Relaxed structures from a DFT study of MoO2(CH3)Br adsorbed on Mo(321)

They can include metastable forms and reference structures, such as a clean host or a free molecule. Learned potentials proposed many of the starting structures, and made any amorphous part.

A slab (BrCH3Mo67O2), relaxed in rev-vdW-DF2 with the first 30 atoms held:
74
Lattice="9.9571 0 0 -1.9914 11.1768 0 0 0 25" pbc="T T F"
Mo 0 0 6
Mo 7.966 1.863 6
Mo 5.974 3.726 6
Mo 3.983 5.588 6
Mo 1.991 7.451 6
Mo 0 9.314 6
Mo 2.987 0.532 6.841
Mo 0.996 2.395 6.841
Mo 8.961 4.258 6.841
Mo 6.97 6.121 6.841
Mo 4.978 7.983 6.841
Mo 2.987 9.846 6.841
Mo 5.974 1.065 7.683
Mo 3.983 2.927 7.683
Mo 1.991 4.79 7.683
Mo 0 6.653 7.683
Mo 7.966 8.516 7.683
Mo 5.974 10.379 7.683
Mo 8.961 1.597 8.525
Mo 6.97 3.46 8.525
Mo 4.978 5.322 8.525
Mo 2.987 7.185 8.525
Mo 0.996 9.048 8.525
Mo -0.996 10.911 8.525
Mo 3.983 0.266 9.366
Mo 1.991 2.129 9.366
Mo 0 3.992 9.366
Mo 7.966 5.854 9.366
Mo 5.974 7.717 9.366
Mo 3.983 9.58 9.366
Mo 6.995 0.805 10.225
Mo 4.996 2.655 10.218
Mo 3.005 4.514 10.219
Mo 1.01 6.375 10.22
Mo -0.984 8.245 10.176
Mo 6.982 10.12 10.225
Mo 4.027 6.896 11.037
Mo 0.045 1.318 11.08
Mo 8.011 3.176 11.072
Mo 6.019 5.027 11.069
Mo 2.022 8.775 11.077
Mo 0.033 10.623 11.063
Mo 3.017 1.837 11.928
Mo 1.019 3.698 11.929
Mo -0.987 5.586 11.904
Mo 6.982 7.451 11.851
Mo 5.009 9.318 11.892
Mo 3.021 11.159 11.914
Mo -0.022 7.977 12.724
Mo 7.955 9.826 12.708
Mo 7.97 0.568 12.797
Mo 5.998 2.374 12.788
Mo 4.015 4.255 12.757
Mo 2.012 6.11 12.771
Mo 0.975 1.083 13.531
Mo 8.937 2.972 13.519
Mo 6.999 4.803 13.477
Mo 5.002 6.679 13.46
Mo 3.003 8.418 13.496
Mo 0.951 10.4 13.624
Mo 3.97 1.678 14.24
Mo 1.975 3.445 14.243
Mo 5.977 9.015 14.201
Mo 3.86 10.875 14.227
Mo 7.908 7.241 14.335
Mo 0.061 5.4 14.375
Mo 0.716 7.972 15.143
O 2.224 9.44 15.077
O -0.773 6.698 15.758
Br -0.604 10.272 15.828
H 2.939 6.228 15.871
H 1.483 5.188 15.992
C 1.853 6.279 15.995
H 1.582 6.573 17.034

A slab (BrCH3Mo67O2), relaxed in rev-vdW-DF2 with the first 30 atoms held:
74
Lattice="9.9571 0 0 -1.9914 11.1768 0 0 0 25" pbc="T T F"
Mo 0 0 6
Mo 7.966 1.863 6
Mo 5.974 3.726 6
Mo 3.983 5.588 6
Mo 1.991 7.451 6
Mo 0 9.314 6
Mo 2.987 0.532 6.841
Mo 0.996 2.395 6.841
Mo 8.961 4.258 6.841
Mo 6.97 6.121 6.841
Mo 4.978 7.983 6.841
Mo 2.987 9.846 6.841
Mo 5.974 1.065 7.683
Mo 3.983 2.927 7.683
Mo 1.991 4.79 7.683
Mo 0 6.653 7.683
Mo 7.966 8.516 7.683
Mo 5.974 10.379 7.683
Mo 8.961 1.597 8.525
Mo 6.97 3.46 8.525
Mo 4.978 5.322 8.525
Mo 2.987 7.185 8.525
Mo 0.996 9.048 8.525
Mo -0.996 10.911 8.525
Mo 3.983 0.266 9.366
Mo 1.991 2.129 9.366
Mo 0 3.992 9.366
Mo 7.966 5.854 9.366
Mo 5.974 7.717 9.366
Mo 3.983 9.58 9.366
Mo 7.001 0.805 10.217
Mo 5.004 2.668 10.204
Mo 3.005 4.523 10.205
Mo 1.015 6.371 10.194
Mo -1.006 8.247 10.193
Mo 6.981 10.107 10.227
Mo 0.027 10.614 11.044
Mo 0.048 1.28 11.099
Mo 8.018 3.17 11.078
Mo 6.015 5.038 11.069
Mo 4.009 6.924 11.085
Mo 2.03 8.767 11.06
Mo 3.026 1.854 11.906
Mo 1.03 3.689 11.893
Mo 8.96 5.55 11.922
Mo 6.981 7.461 11.905
Mo 4.987 9.32 11.864
Mo 3.064 11.171 11.869
Mo 4.008 4.261 12.749
Mo 2.01 6.068 12.733
Mo 0.001 7.911 12.653
Mo 8.014 0.507 12.772
Mo 6.002 2.379 12.758
Mo 7.954 9.781 12.873
Mo 8.969 2.924 13.502
Mo 6.935 4.818 13.484
Mo 4.953 6.701 13.461
Mo 1.046 10.464 13.463
Mo 1.004 1.105 13.576
Mo 2.854 8.53 13.687
Mo 4.024 1.649 14.226
Mo 1.981 3.442 14.231
Mo 3.951 10.908 14.202
Mo 0.054 5.331 14.284
Mo 5.861 9.02 14.321
Mo 7.859 7.112 14.403
O -0.72 10.433 14.629
Mo 0.111 8.571 15.019
O -0.447 6.672 15.645
H 3.094 8.096 15.692
C 2.003 8.103 16.042
H 1.896 7.115 16.514
Br 6.944 8.397 16.571
H 2.028 8.892 16.817

A slab (BrCH3Mo67O2), relaxed in rev-vdW-DF2 with the first 30 atoms held:
74
Lattice="9.9571 0 0 -1.9914 11.1768 0 0 0 25" pbc="T T F"
Mo 0 0 6
Mo 7.966 1.863 6
Mo 5.974 3.726 6
Mo 3.983 5.588 6
Mo 1.991 7.451 6
Mo 0 9.314 6
Mo 2.987 0.532 6.841
Mo 0.996 2.395 6.841
Mo 8.961 4.258 6.841
Mo 6.97 6.121 6.841
Mo 4.978 7.983 6.841
Mo 2.987 9.846 6.841
Mo 5.974 1.065 7.683
Mo 3.983 2.927 7.683
Mo 1.991 4.79 7.683
Mo 0 6.653 7.683
Mo 7.966 8.516 7.683
Mo 5.974 10.379 7.683
Mo 8.961 1.597 8.525
Mo 6.97 3.46 8.525
Mo 4.978 5.322 8.525
Mo 2.987 7.185 8.525
Mo 0.996 9.048 8.525
Mo -0.996 10.911 8.525
Mo 3.983 0.266 9.366
Mo 1.991 2.129 9.366
Mo 0 3.992 9.366
Mo 7.966 5.854 9.366
Mo 5.974 7.717 9.366
Mo 3.983 9.58 9.366
Mo 6.993 0.802 10.223
Mo 4.996 2.656 10.217
Mo 3.009 4.517 10.219
Mo 1.013 6.376 10.217
Mo -0.983 8.242 10.181
Mo 6.981 10.114 10.227
Mo 0.04 1.314 11.078
Mo 8.01 3.174 11.075
Mo 6.02 5.03 11.07
Mo 4.027 6.902 11.05
Mo 2.029 8.774 11.082
Mo 0.032 10.623 11.054
Mo 3.017 1.844 11.925
Mo 1.026 3.692 11.913
Mo -0.979 5.576 11.914
Mo 6.989 7.447 11.862
Mo 5.012 9.319 11.901
Mo 3.022 11.158 11.919
Mo -0.007 7.981 12.71
Mo 7.961 9.818 12.713
Mo 7.975 0.563 12.789
Mo 5.996 2.378 12.788
Mo 4.013 4.261 12.764
Mo 2.015 6.104 12.79
Mo 0.977 1.086 13.516
Mo 8.93 2.955 13.514
Mo 6.983 4.811 13.481
Mo 5.016 6.684 13.468
Mo 2.994 8.432 13.515
Mo 0.929 10.405 13.606
Mo 3.962 1.704 14.23
Mo 5.988 9.01 14.202
Mo 3.861 10.885 14.238
Mo 1.945 3.479 14.253
Mo 0.056 5.346 14.304
Mo 7.973 7.217 14.351
O 2.274 9.581 15.072
Mo 0.803 8.066 15.152
O -0.608 6.692 15.721
Br -0.623 10.294 15.83
H 3.35 7.206 16.133
H 2.221 5.824 16.235
C 2.292 6.924 16.243
H 1.919 7.294 17.226

A slab (BrCH3Mo67O2), relaxed in rev-vdW-DF2 with the first 30 atoms held:
74
Lattice="9.9571 0 0 -1.9914 11.1768 0 0 0 25" pbc="T T F"
Mo 0 0 6
Mo 7.966 1.863 6
Mo 5.974 3.726 6
Mo 3.983 5.588 6
Mo 1.991 7.451 6
Mo 0 9.314 6
Mo 2.987 0.532 6.841
Mo 0.996 2.395 6.841
Mo 8.961 4.258 6.841
Mo 6.97 6.121 6.841
Mo 4.978 7.983 6.841
Mo 2.987 9.846 6.841
Mo 5.974 1.065 7.683
Mo 3.983 2.927 7.683
Mo 1.991 4.79 7.683
Mo 0 6.653 7.683
Mo 7.966 8.516 7.683
Mo 5.974 10.379 7.683
Mo 8.961 1.597 8.525
Mo 6.97 3.46 8.525
Mo 4.978 5.322 8.525
Mo 2.987 7.185 8.525
Mo 0.996 9.048 8.525
Mo -0.996 10.911 8.525
Mo 3.983 0.266 9.366
Mo 1.991 2.129 9.366
Mo 0 3.992 9.366
Mo 7.966 5.854 9.366
Mo 5.974 7.717 9.366
Mo 3.983 9.58 9.366
Mo 6.987 0.794 10.214
Mo 4.992 2.662 10.216
Mo 3.011 4.521 10.223
Mo 1.01 6.385 10.188
Mo -0.973 8.256 10.215
Mo 6.989 10.115 10.203
Mo 0.046 1.308 11.065
Mo 8.005 3.174 11.052
Mo 5.997 5.048 11.082
Mo 4.025 6.901 11.069
Mo 2.043 8.743 11.075
Mo 0.058 10.615 11.071
Mo 3.025 1.854 11.93
Mo 1.008 3.723 11.885
Mo -0.985 5.592 11.855
Mo 7.015 7.455 11.896
Mo 5.017 9.286 11.922
Mo 3.015 11.134 11.925
Mo 6.021 2.358 12.745
Mo 1.991 6.093 12.748
Mo 0.009 7.95 12.74
Mo 7.989 9.866 12.746
Mo 7.977 0.507 12.754
Mo 4.059 4.254 12.838
Mo 7.037 4.806 13.446
Mo 0.966 1.067 13.489
Mo 8.925 2.944 13.46
Mo 0.992 10.41 13.488
Mo 5.01 6.696 13.614
Mo 2.961 8.483 13.615
Mo 8.023 7.191 14.216
Mo 6.013 9.1 14.225
Mo 3.947 10.923 14.234
Mo 4.026 1.662 14.258
Mo 1.808 3.436 14.265
Mo -0.062 5.361 14.369
O 3.73 3.678 14.952
Mo 2.955 5.67 15.135
H 5.798 6.765 15.571
O 1.2 4.768 15.773
C 4.933 6.112 15.949
Br 2.11 7.955 16.076
H 5.4 5.162 16.253
H 4.617 6.684 16.84

A slab (BrCH3Mo67O2), relaxed in rev-vdW-DF2 with the first 30 atoms held:
74
Lattice="9.9571 0 0 -1.9914 11.1768 0 0 0 25" pbc="T T F"
Mo 0 0 6
Mo 7.966 1.863 6
Mo 5.974 3.726 6
Mo 3.983 5.588 6
Mo 1.991 7.451 6
Mo 0 9.314 6
Mo 2.987 0.532 6.841
Mo 0.996 2.395 6.841
Mo 8.961 4.258 6.841
Mo 6.97 6.121 6.841
Mo 4.978 7.983 6.841
Mo 2.987 9.846 6.841
Mo 5.974 1.065 7.683
Mo 3.983 2.927 7.683
Mo 1.991 4.79 7.683
Mo 0 6.653 7.683
Mo 7.966 8.516 7.683
Mo 5.974 10.379 7.683
Mo 8.961 1.597 8.525
Mo 6.97 3.46 8.525
Mo 4.978 5.322 8.525
Mo 2.987 7.185 8.525
Mo 0.996 9.048 8.525
Mo -0.996 10.911 8.525
Mo 3.983 0.266 9.366
Mo 1.991 2.129 9.366
Mo 0 3.992 9.366
Mo 7.966 5.854 9.366
Mo 5.974 7.717 9.366
Mo 3.983 9.58 9.366
Mo 6.987 0.789 10.206
Mo 4.996 2.649 10.195
Mo 3.003 4.524 10.22
Mo 1.017 6.383 10.22
Mo -0.974 8.246 10.215
Mo 6.993 10.112 10.215
Mo 0.032 1.315 11.069
Mo 8.005 3.189 11.087
Mo 6.011 5.025 11.062
Mo 4.013 6.898 11.054
Mo 2.042 8.752 11.068
Mo 0.039 10.619 11.071
Mo 2.984 1.856 11.877
Mo 1 3.72 11.88
Mo -0.957 5.585 11.915
Mo 7.004 7.426 11.906
Mo 5.014 9.294 11.902
Mo 3.001 11.153 11.913
Mo 5.985 2.372 12.739
Mo 3.965 4.223 12.711
Mo 7.99 0.511 12.761
Mo 2 6.084 12.773
Mo 0.026 7.991 12.77
Mo 7.98 9.827 12.756
Mo 1.012 1.134 13.474
Mo 8.958 2.951 13.532
Mo 4.943 6.713 13.493
Mo 2.992 8.527 13.495
Mo 0.974 10.35 13.478
Mo 6.94 4.746 13.569
Mo 0.017 5.301 14.217
Mo 7.931 7.195 14.209
Mo 5.957 9.089 14.238
Mo 3.88 1.514 14.319
Mo 3.999 10.934 14.298
Mo 2.054 3.504 14.355
Mo 5.728 3.122 15.296
O 3.656 3.2 15.55
O 5.42 1.105 15.631
Br 5.932 5.733 15.913
H 8.036 1.983 16.348
C 7.354 2.792 16.663
H 7.934 3.692 16.914
H 6.819 2.435 17.565
